Relaxed surfaces of TeO2Li6 (P-31m)

Miller indices refer to the conventional cell with roughly a = 5.3 Å, c = 5.4 Å. A slab's termination, or an adsorbate's site, needn't be the most stable one. Unless it was free, the lattice is the bulk crystal's, which may come from another functional.

A (10-11) slab (18 Li, 6 O and 3 Te atoms), relaxed in r2SCAN:
27
Lattice="5.2289 0 0 2.6145 7.1777 0 0 0 23.5424" pbc="T T F"
Li 2.888 2.976 7.305
Li 3.993 0.205 7.403
O 2.585 1.283 7.78
Li 4.181 6.929 8.033
Te 5.237 4.357 8.138
Li 0.979 1.802 8.526
O 5.186 0.256 8.824
Li 3.676 1.312 9.271
Li 2.103 5.701 9.384
Li 0.469 0.084 10.64
Li 4.187 4.572 10.788
O 2.613 5.531 11.183
Li 1.554 4.01 11.463
Te 2.614 1.464 11.771
Li 6.289 6.095 12.08
O 5.23 4.574 12.36
Li 3.656 5.533 12.754
Li 4.76 2.843 12.902
Li 5.74 4.404 14.158
Li 1.553 1.615 14.271
O 5.272 2.672 14.718
Li 4.25 1.126 15.017
Te 2.606 5.748 15.405
Li 3.663 3.176 15.51
O 2.644 1.645 15.763
Li 1.236 2.722 16.139
Li 4.956 7.129 16.237

A (11-22) slab (36 Li, 12 O and 6 Te atoms), relaxed in r2SCAN:
54
Lattice="7.639 0 0 0 9.0568 0 0 0 24.4545" pbc="T T F"
Li 4.631 0 6.982
Te 7.595 0 7.431
Li 2.205 2.364 7.373
Li 2.205 6.692 7.373
O 3.733 1.499 7.58
Li 5.32 2.372 7.619
Li 5.32 6.685 7.619
O 3.733 7.558 7.58
Li 2.731 0 8.022
Te 1.806 4.528 9.234
Li 6.719 4.528 9.186
Li 4.06 1.932 9.342
O 5.629 3.018 9.341
O 5.629 6.038 9.341
Li 4.06 7.125 9.342
Li 7.053 1.78 9.467
Li 7.053 7.277 9.467
Li 4.549 4.528 9.552
Li 0.802 0 10.931
Li 5.933 2.682 11.173
Li 5.933 6.375 11.173
Te 3.559 0 11.301
O 7.385 1.509 11.292
O 7.385 7.548 11.292
Li 1.208 2.69 11.352
Li 1.208 6.367 11.352
Li 6.318 0 11.608
Li 2.63 4.528 12.847
Li 0.101 1.838 13.103
Li 0.101 7.218 13.103
O 1.563 3.02 13.162
Te 5.389 4.528 13.154
O 1.563 6.037 13.162
Li 3.015 1.846 13.281
Li 3.015 7.211 13.281
Li 0.507 4.528 13.523
Li 4.399 0 14.902
Li 1.895 2.748 14.988
Li 1.895 6.308 14.988
O 3.319 1.51 15.114
Li 4.888 2.596 15.112
Li 4.888 6.46 15.112
O 3.319 7.547 15.114
Te 7.142 0 15.22
Li 2.229 0 15.268
Li 6.217 4.528 16.432
Li 3.628 2.156 16.835
Li 3.628 6.901 16.835
O 5.215 3.03 16.875
O 5.215 6.027 16.875
Te 1.353 4.528 17.024
Li 6.743 2.164 17.081
Li 6.743 6.893 17.081
Li 4.318 4.528 17.472

A (10-12) slab (60 Li, 20 O and 10 Te atoms), relaxed in r2SCAN:
90
Lattice="10.4578 0 0 0 10.6319 0 0 0 26.1196" pbc="T T F"
Te 10.339 0.353 7.149
Li 1.29 3.061 7.385
Li 6.906 3.888 7.518
Li 4.151 2.855 7.609
Li 9.413 2.758 7.78
O 5.224 4.196 8.096
Li 0.373 5.897 8.126
O 0.051 4.165 8.175
Li 5.314 5.981 8.293
Li 7.836 1.02 8.496
Li 1.97 0.97 8.662
O 2.663 2.746 8.665
O 7.831 2.896 8.763
Li 3.643 4.309 9.087
Li 9.009 4.316 9.252
Te 2.742 6.864 9.432
Li 1.153 3.597 9.517
Li 6.267 3.61 9.539
Te 7.754 6.73 9.489
Li 9.424 10.045 9.53
Li 3.969 9.579 9.682
Li 1.432 9.307 9.877
Li 6.882 9.231 10.12
O 2.641 0.124 10.202
O 7.83 0.21 10.205
Li 3.241 1.884 10.221
Li 8.237 2.034 10.393
Li 4.88 7.625 11.029
Li 9.851 7.754 11.021
O 5.25 9.474 11.029
O 10.44 9.535 11.033
Li 6.263 0.411 11.188
Li 1.101 0.392 11.276
Li 3.738 10.393 11.705
Li 8.935 10.428 11.689
Te 5.177 2.847 11.942
Te 10.408 2.879 11.932
Li 1.569 6.219 11.928
Li 6.826 6.163 12.04
Li 4.171 5.419 12.441
Li 9.39 5.422 12.421
O 10.438 6.965 12.618
O 5.253 6.933 12.712
Li 0.477 8.775 12.67
Li 5.699 8.769 12.746
Li 2.144 3.839 13.374
Li 7.367 3.833 13.45
O 2.59 5.675 13.407
O 7.863 5.643 13.502
Li 3.672 7.189 13.679
Li 8.911 7.186 13.698
Li 1.017 6.446 14.08
Li 6.274 6.389 14.192
Te 7.893 9.729 14.187
Te 2.666 9.761 14.178
Li 4.105 2.216 14.415
Li 9.366 2.181 14.43
Li 6.742 1.584 14.843
Li 1.58 1.565 14.932
O 2.593 3.135 15.091
O 7.861 3.073 15.086
Li 8.45 4.854 15.099
Li 2.963 4.983 15.09
Li 10.064 10.574 15.726
Li 4.602 0.092 15.899
O 0.013 1.767 15.915
O 5.202 1.852 15.918
Li 0.961 3.377 15.999
Li 6.411 3.301 16.243
Li 3.874 3.029 16.438
Li 8.877 2.563 16.59
Te 0.089 5.878 16.63
Li 1.576 8.998 16.58
Li 6.69 9.011 16.603
Te 5.102 5.745 16.688
Li 9.292 8.292 16.867
Li 4.201 8.299 17.032
O 0.012 9.712 17.357
Li 5.873 1.007 17.458
O 5.181 9.862 17.455
Li 0.007 0.956 17.624
Li 2.529 6.627 17.827
O 7.793 8.443 17.944
Li 7.47 6.711 17.994
O 2.619 8.412 18.023
Li 8.888 9.85 18.34
Li 3.693 9.754 18.511
Li 0.938 8.721 18.602
Li 6.553 9.548 18.735
Te 7.962 1.624 18.971

A (0001) slab (36 Li, 12 O and 6 Te atoms), relaxed in r2SCAN:
54
Lattice="5.2289 0 0 0 9.0568 0 0 0 30.9667" pbc="T T F"
Te 0.114 0 7.346
Li 2.369 0 8.816
Li 1.323 2.187 8.76
Li 1.323 6.87 8.76
Li 4.75 4.528 8.912
Li 4.204 1.672 9.021
Li 4.204 7.385 9.021
O 5.228 3.035 9.829
O 5.228 6.022 9.829
O 2.618 1.531 9.941
O 2.618 7.526 9.941
Li 0.598 4.528 10.793
Li 1.095 1.924 10.936
Li 3.675 2.733 10.875
Li 3.675 6.324 10.875
Li 1.095 7.133 10.936
Li 2.984 0 10.979
Te 0.034 0 12.694
Te 2.581 4.528 12.686
Li 4.765 4.528 14.445
Li 2.12 0 14.512
Li 4.173 1.813 14.499
Li 1.537 2.646 14.463
Li 1.537 6.411 14.463
Li 4.173 7.244 14.499
O 2.615 1.509 15.498
O 5.228 3.019 15.469
O 5.228 6.038 15.469
O 2.615 7.547 15.498
Li 3.078 0 16.521
Li 1.077 1.883 16.504
Li 3.671 2.715 16.468
Li 0.494 4.528 16.454
Li 3.671 6.341 16.468
Li 1.077 7.174 16.504
Te 0.034 0 18.281
Te 2.58 4.528 18.273
Li 1.519 2.605 20.031
Li 4.859 4.528 19.987
Li 1.519 6.452 20.031
Li 4.169 1.796 20.092
Li 4.169 7.261 20.092
Li 2.016 0 20.173
O 5.226 2.997 21.025
O 5.226 6.059 21.025
O 2.615 1.494 21.137
O 2.615 7.563 21.137
Li 3.64 2.857 21.946
Li 3.64 6.2 21.946
Li 3.093 0 22.054
Li 1.291 2.341 22.207
Li 0.246 4.528 22.151
Li 1.291 6.715 22.207
Te 2.501 4.528 23.62

A (10-11) slab (30 Li, 10 O and 5 Te atoms), relaxed in r2SCAN with the first 17 atoms held:
45
Lattice="5.2289 0 0 2.6145 7.1777 0 0 0 30.5692" pbc="T T F"
Li 6.296 6.088 12.077
O 5.229 4.576 12.357
Li 3.682 5.564 12.723
Li 4.749 2.851 12.899
Li 5.709 4.398 14.157
Li 1.547 1.685 14.333
O 5.229 2.672 14.699
Li 4.162 1.16 14.978
Te 2.614 5.784 15.285
Li 3.682 3.231 15.591
O 2.614 1.719 15.87
Li 1.067 2.707 16.236
Li 4.749 7.171 16.412
Li 3.095 1.541 17.67
Li 6.776 6.005 17.846
O 5.229 6.992 18.212
Li 4.162 5.481 18.492
Li 2.861 2.995 7.318
Li 3.965 0.229 7.412
O 2.557 1.303 7.798
Li 4.155 6.948 8.04
Te 5.221 4.38 8.117
Li 0.941 1.822 8.521
O 5.159 0.273 8.831
Li 3.64 1.314 9.295
Li 2.089 5.709 9.381
Li 0.455 0.093 10.64
Li 4.193 4.577 10.776
O 2.615 5.531 11.171
Li 1.564 4.007 11.479
Te 2.598 1.448 11.815
Te 5.245 2.944 18.754
Li 1.05 0.385 19.09
O 2.614 6.038 19.399
Li 6.265 6.992 19.793
Li 2.159 4.298 19.929
Li 3.14 5.86 21.188
Li 4.203 3.077 21.274
O 2.684 4.118 21.738
Li 1.673 2.569 22.048
Te 2.622 0.011 22.452
Li 6.303 4.621 22.529
O 5.287 3.088 22.771
Li 3.878 4.162 23.157
Li 4.982 1.396 23.252
